Relaxed structures: P42/mnm IrO2(100) on Fm-3m HfN(100)

3 cells of IrO2(100) on 4 of HfN(100), with [010] along [001]; the film is strained by +1.0% and −4.7% in the plane and +2.0% along its normal. The learned potential PET-MAD placed the film on the substrate, for up to three pairs of terminations. DFT then relaxed up to 6 Å on each side of the interface, with the rest of the substrate held and the rest of the film rigid, and the same atoms of each slab alone.

The interface (24 Hf, 18 Ir, 24 N and 36 O atoms), relaxed in r2SCAN+rVV10:
102
Lattice="3.192 3.192 0 -6.3839 6.3839 0 0 0 40.32" pbc="T T F"
N -3.185 3.192 6.689
N 0.007 3.192 6.689
N -6.377 6.384 6.689
N -3.185 6.384 6.689
Hf -1.591 1.596 6.891
Hf -4.783 4.788 6.891
Hf -1.591 4.788 6.891
Hf -4.783 7.98 6.891
N -1.592 1.595 9.029
N -4.784 4.787 9.029
N -1.592 4.787 9.029
N -4.784 7.979 9.029
Hf -3.19 3.191 9.05
Hf 0.002 3.191 9.05
Hf -6.382 6.383 9.05
Hf -3.19 6.383 9.05
N 0 0 11.302
Hf -1.596 1.596 11.302
Hf 1.596 1.596 11.302
N -3.192 3.192 11.302
N 0 3.192 11.302
Hf -4.788 4.788 11.302
Hf -1.596 4.788 11.302
N -3.192 6.384 11.302
N -1.596 1.597 13.559
N 1.593 1.592 13.578
Hf 0 3.193 13.559
N -1.601 4.786 13.578
Hf -3.2 6.377 13.568
Hf -0.007 6.383 13.574
N -1.603 7.974 13.563
Hf -3.194 9.57 13.574
N 0.013 3.206 15.795
N -3.213 6.364 15.83
Hf -1.593 1.601 15.923
Hf 1.581 1.589 15.942
Hf -1.605 4.775 15.942
N -0.012 6.379 15.921
Hf -1.614 7.964 15.941
N -3.199 9.566 15.921
N -1.468 1.726 17.944
N -1.639 7.939 17.991
N -1.68 4.795 18.064
N -4.783 7.897 18.064
Hf 3.165 3.206 18.398
Hf 0.012 6.36 18.398
Hf -3.274 6.304 18.793
Hf -0.013 3.183 18.994
O 1.918 3.192 20.058
O -0.005 5.115 20.058
O -2.462 7.119 20.378
Ir -1.298 1.899 20.817
Ir -3.694 3.758 20.988
Ir -5.823 5.887 20.989
O 0.302 1.299 21.766
O -1.898 3.499 21.766
O -4.103 5.478 21.813
O 0.65 3.848 22.506
O -1.439 5.994 22.592
O -3.587 8.142 22.591
Ir 1.047 2.127 23.341
Ir -1.07 4.243 23.341
Ir -3.225 6.357 23.323
O -0.693 2.504 24.195
O -2.827 4.626 24.19
O -4.956 6.755 24.19
O 1.96 3.041 24.791
O -0.157 5.158 24.792
O -2.289 7.292 24.767
Ir 1.562 4.76 25.638
Ir -0.57 6.885 25.633
Ir -2.697 9.011 25.632
O 0.066 1.135 26.532
O -2.062 3.264 26.532
O -4.19 5.391 26.532
O 0.598 3.798 27.034
O -1.53 5.926 27.034
O -3.658 8.054 27.034
Ir 1.028 2.103 27.924
Ir -1.1 4.231 27.924
Ir -3.228 6.359 27.924
O -0.67 2.533 28.824
O -2.798 4.661 28.824
O -4.926 6.789 28.824
O 1.986 3.062 29.321
O -0.141 5.19 29.321
O -2.269 7.318 29.321
Ir 1.562 4.766 30.223
Ir -0.566 6.894 30.223
Ir -2.694 9.022 30.223
O 0.08 1.157 31.113
O -2.048 3.285 31.113
O -4.176 5.413 31.113
O 0.601 3.809 31.617
O -1.527 5.937 31.617
O -3.655 8.065 31.617
Ir 1.007 2.087 32.525
Ir -1.121 4.215 32.525
Ir -3.249 6.343 32.525
O -0.393 2.813 33.616
O -2.521 4.941 33.616
O -4.649 7.069 33.616

The strained slab of P42/mnm IrO2(100) alone (18 Ir and 36 O atoms), relaxed in r2SCAN+rVV10:
54
Lattice="3.192 3.192 0 -6.3839 6.3839 0 0 0 26.88" pbc="T T F"
O 2.078 3.15 6.743
O -0.05 5.278 6.743
O -2.178 7.406 6.743
Ir 1.526 4.726 7.683
Ir -0.602 6.854 7.683
Ir -2.73 8.982 7.683
O 0.135 1.207 8.485
O -1.993 3.335 8.485
O -4.121 5.463 8.485
O 0.688 3.889 9.231
O -1.439 6.016 9.231
O -3.567 8.144 9.231
Ir 1.015 2.087 9.979
Ir -1.113 4.214 9.98
Ir -3.241 6.343 9.979
O -0.715 2.484 10.853
O -2.843 4.613 10.853
O -4.971 6.741 10.853
O 1.951 3.025 11.437
O -0.177 5.153 11.437
O -2.305 7.281 11.437
Ir 1.542 4.744 12.298
Ir -0.586 6.872 12.298
Ir -2.714 9 12.298
O 0.054 1.127 13.193
O -2.074 3.255 13.193
O -4.202 5.383 13.193
O 0.586 3.789 13.695
O -1.542 5.917 13.695
O -3.67 8.045 13.695
Ir 1.016 2.095 14.585
Ir -1.112 4.223 14.585
Ir -3.24 6.351 14.585
O -0.682 2.525 15.485
O -2.81 4.653 15.485
O -4.938 6.781 15.485
O 1.974 3.053 15.982
O -0.154 5.181 15.982
O -2.282 7.309 15.982
Ir 1.55 4.758 16.884
Ir -0.578 6.886 16.884
Ir -2.706 9.014 16.884
O 0.068 1.148 17.774
O -2.06 3.276 17.774
O -4.188 5.404 17.774
O 0.589 3.801 18.278
O -1.539 5.929 18.278
O -3.667 8.057 18.278
Ir 0.995 2.078 19.186
Ir -1.133 4.206 19.186
Ir -3.261 6.334 19.186
O -0.405 2.805 20.277
O -2.533 4.933 20.277
O -4.661 7.061 20.277
